Relaxed structures: R-3m Ge4As2Te7(0001) on I41/a HfGeO4(001)

5 cells of Ge4As2Te7(0001) on 3 of HfGeO4(001), with [10-10] along [110]; the film is strained by −0.7% and −4.5% in the plane and +2.8% along its normal. The learned potential PET-MAD placed the film on the substrate, for up to three pairs of terminations. DFT then relaxed up to 6 Å on each side of the interface, with the rest of the substrate held and the rest of the film rigid, and the same atoms of each slab alone.

The interface (10 As, 41 Ge, 21 Hf, 84 O and 35 Te atoms), relaxed in r2SCAN+rVV10:
191
Lattice="4.8456 4.8456 0 -9.6912 4.8456 0 0 0 56" pbc="T T F"
O 1.048 1.24 7.241
O -5.896 3.604 7.241
O -1.05 3.604 7.241
O -3.797 6.085 7.241
O 1.049 6.085 7.241
O -5.896 8.45 7.241
Ge -4.845 4.843 7.96
Ge 0 4.843 7.96
Ge -4.845 9.689 7.96
Hf -2.424 2.421 8.217
Hf 2.422 2.421 8.217
Hf -2.424 7.267 8.217
O -1.242 0.878 8.91
O -3.602 3.966 8.91
O 1.244 3.966 8.91
O -6.088 5.724 8.91
O -1.242 5.724 8.91
O -3.602 8.812 8.91
O 1.32 1.579 9.933
O -6.166 3.266 9.933
O -1.321 3.266 9.933
O -3.525 6.425 9.933
O 1.32 6.425 9.933
O -6.166 8.111 9.933
Ge -4.846 2.422 10.749
Ge 0 2.422 10.749
Hf -7.268 4.844 10.744
Hf -2.423 4.844 10.744
Hf 2.423 4.844 10.744
Ge -4.846 7.268 10.749
O -0.841 1.115 11.6
O -4.003 3.731 11.599
O 0.842 3.731 11.599
O -5.686 5.961 11.6
O -0.841 5.961 11.6
O -4.003 8.576 11.599
O -6.43 3.724 12.514
O -1.584 3.724 12.514
O 3.261 3.724 12.514
O -8.107 5.968 12.514
O -3.261 5.967 12.514
O 1.584 5.968 12.514
Hf 0 0 13.377
Ge -2.423 2.423 13.377
Ge 2.423 2.423 13.377
Hf -4.846 4.846 13.377
Hf 0 4.846 13.377
Ge -2.423 7.268 13.377
O -1.122 1.584 14.24
O -3.724 3.261 14.24
O 1.122 3.261 14.24
O -5.967 6.43 14.24
O -1.122 6.43 14.24
O -3.724 8.107 14.24
O -5.967 4.007 15.127
O -1.122 4.007 15.127
O 3.724 4.007 15.127
O -8.569 5.684 15.127
O -3.724 5.684 15.127
O 1.122 5.684 15.127
Hf -4.846 2.423 15.99
Hf 0 2.423 15.99
Ge -7.268 4.846 15.99
Ge -2.423 4.846 15.99
Ge 2.423 4.846 15.99
Hf -4.846 7.268 15.99
O -1.584 1.301 16.854
O -3.261 3.545 16.854
O 1.584 3.545 16.854
O -6.43 6.147 16.854
O -1.584 6.147 16.854
O -3.261 8.39 16.854
O 0.839 1.301 17.74
O -5.684 3.545 17.74
O -0.839 3.545 17.74
O -4.007 6.147 17.74
O 0.839 6.147 17.74
O -5.684 8.39 17.74
Ge 0 0 18.603
Hf -2.423 2.423 18.603
Hf 2.423 2.423 18.603
Ge -4.846 4.846 18.603
Ge 0 4.846 18.603
Hf -2.423 7.268 18.603
O -1.302 0.836 19.459
O -3.542 4.01 19.456
O 1.303 4.011 19.458
O -6.149 5.681 19.457
O -1.302 5.682 19.457
O -3.543 8.856 19.459
O 1.306 1.584 20.381
O -6.152 3.261 20.382
O -1.304 3.262 20.377
O -3.541 6.43 20.377
O 1.308 6.43 20.383
O -6.151 8.108 20.382
Ge -4.845 2.423 21.237
Ge -0.001 2.422 21.235
Hf -7.268 4.847 21.235
Hf -2.422 4.846 21.23
Hf 2.424 4.846 21.236
Ge -4.843 7.271 21.235
O 0.842 3.747 22.048
O -4.006 3.751 22.047
O -5.686 5.946 22.048
O -0.839 5.941 22.047
O -0.839 1.099 22.053
O -4.004 8.595 22.052
O -6.383 3.668 23.072
O -1.544 3.664 23.053
O 3.305 3.671 23.07
O -8.145 6.023 23.067
O -3.301 6.029 23.054
O 1.539 6.025 23.075
Hf 0.003 0.004 23.785
Hf -0.005 4.836 23.774
Hf -4.84 4.855 23.772
Ge -2.421 2.427 24.014
Ge 2.425 2.424 24.016
Ge -2.422 7.266 24.012
O -1.18 1.39 24.737
O -3.659 3.476 24.729
O 1.174 3.454 24.731
O -6.015 6.239 24.732
O -1.187 6.217 24.728
O -3.66 8.307 24.735
Te -0.981 3.45 27.524
Te -7.814 5.363 27.522
Te -4.853 2.429 27.596
Te 2.933 4.336 27.562
Te -3.859 6.265 27.557
As -2.547 1.7 29.135
As 1.34 2.645 29.086
As -1.58 5.58 29.077
As -4.499 8.508 29.074
As -5.399 4.579 29.172
Te -0.373 1.094 31.005
Te -3.287 3.997 30.995
Te 0.602 4.984 31.023
Te -6.202 6.916 31.013
Te -2.317 7.884 31.046
Ge -1.024 3.265 32.732
Ge 2.853 4.234 32.732
Ge -7.807 5.203 32.732
Ge -3.931 6.172 32.732
Ge -0.054 7.141 32.732
Te -2.668 1.715 34.566
Te 1.208 2.684 34.566
Te -5.576 4.622 34.566
Te -1.699 5.591 34.566
Te -4.606 8.499 34.566
Ge -0.378 1 36.333
Ge -3.285 3.908 36.333
Ge 0.591 4.877 36.333
Ge -6.193 6.815 36.333
Ge -2.316 7.784 36.333
Te -1.056 3.33 38.131
Te 2.82 4.299 38.131
Te -7.84 5.268 38.131
Te -3.964 6.237 38.131
Te -0.087 7.206 38.131
Ge -2.635 1.65 39.937
Ge 1.242 2.619 39.937
Ge -5.542 4.557 39.937
Ge -1.666 5.526 39.937
Ge -4.573 8.434 39.937
Te -0.409 1.061 41.701
Te -3.317 3.969 41.701
Te 0.56 4.938 41.701
Te -6.224 6.876 41.701
Te -2.348 7.845 41.701
Ge -1.023 3.263 43.545
Ge 2.853 4.232 43.545
Ge -7.807 5.201 43.545
Ge -3.93 6.171 43.545
Ge -0.054 7.14 43.545
Te -2.696 1.674 45.25
Te 1.181 2.643 45.25
Te -5.603 4.582 45.25
Te -1.727 5.551 45.25
Te -4.634 8.458 45.25
As -0.415 0.949 47.125
As -3.323 3.856 47.125
As 0.554 4.825 47.125
As -6.23 6.764 47.125
As -2.354 7.733 47.125
Te -1.124 3.252 48.715
Te 2.752 4.221 48.715
Te -7.908 5.19 48.715
Te -4.032 6.159 48.715
Te -0.155 7.128 48.715

The strained slab of R-3m Ge4As2Te7(0001) alone (10 As, 20 Ge and 35 Te atoms), relaxed in r2SCAN+rVV10:
65
Lattice="4.8456 4.8456 0 -9.6912 4.8456 0 0 0 34.56" pbc="T T F"
Te -4.839 2.44 6.714
Te -0.962 3.41 6.714
Te 2.914 4.378 6.714
Te -7.746 5.347 6.715
Te -3.87 6.317 6.714
As -2.539 1.689 8.267
As 1.337 2.658 8.267
As -5.446 4.596 8.267
As -1.571 5.566 8.267
As -4.477 8.473 8.267
Te -0.36 1.105 10.169
Te -3.267 4.012 10.169
Te 0.609 4.981 10.168
Te -6.174 6.92 10.169
Te -2.298 7.889 10.169
Ge -1.002 3.27 11.879
Ge 2.874 4.239 11.879
Ge -7.786 5.208 11.879
Ge -3.91 6.177 11.879
Ge -0.033 7.146 11.879
Te -2.647 1.72 13.713
Te 1.229 2.689 13.713
Te -5.554 4.628 13.713
Te -1.678 5.597 13.713
Te -4.585 8.504 13.713
Ge -0.357 1.006 15.48
Ge -3.264 3.913 15.48
Ge 0.612 4.882 15.48
Ge -6.172 6.82 15.48
Ge -2.295 7.79 15.48
Te -1.035 3.335 17.278
Te 2.841 4.304 17.278
Te -7.819 5.273 17.278
Te -3.942 6.242 17.278
Te -0.066 7.211 17.278
Ge -2.614 1.655 19.084
Ge 1.263 2.624 19.084
Ge -5.521 4.562 19.084
Ge -1.644 5.532 19.084
Ge -4.552 8.439 19.084
Te -0.388 1.066 20.848
Te -3.296 3.974 20.848
Te 0.581 4.943 20.848
Te -6.203 6.881 20.848
Te -2.327 7.85 20.848
Ge -1.002 3.268 22.692
Ge 2.874 4.237 22.692
Ge -7.786 5.207 22.692
Ge -3.909 6.176 22.692
Ge -0.033 7.145 22.692
Te -2.675 1.679 24.397
Te 1.202 2.648 24.397
Te -5.582 4.587 24.397
Te -1.706 5.556 24.397
Te -4.613 8.463 24.397
As -0.394 0.954 26.271
As -3.302 3.862 26.271
As 0.575 4.831 26.271
As -6.209 6.769 26.271
As -2.333 7.738 26.271
Te -1.103 3.257 27.862
Te 2.773 4.226 27.862
Te -7.887 5.195 27.862
Te -4.011 6.164 27.862
Te -0.134 7.134 27.862
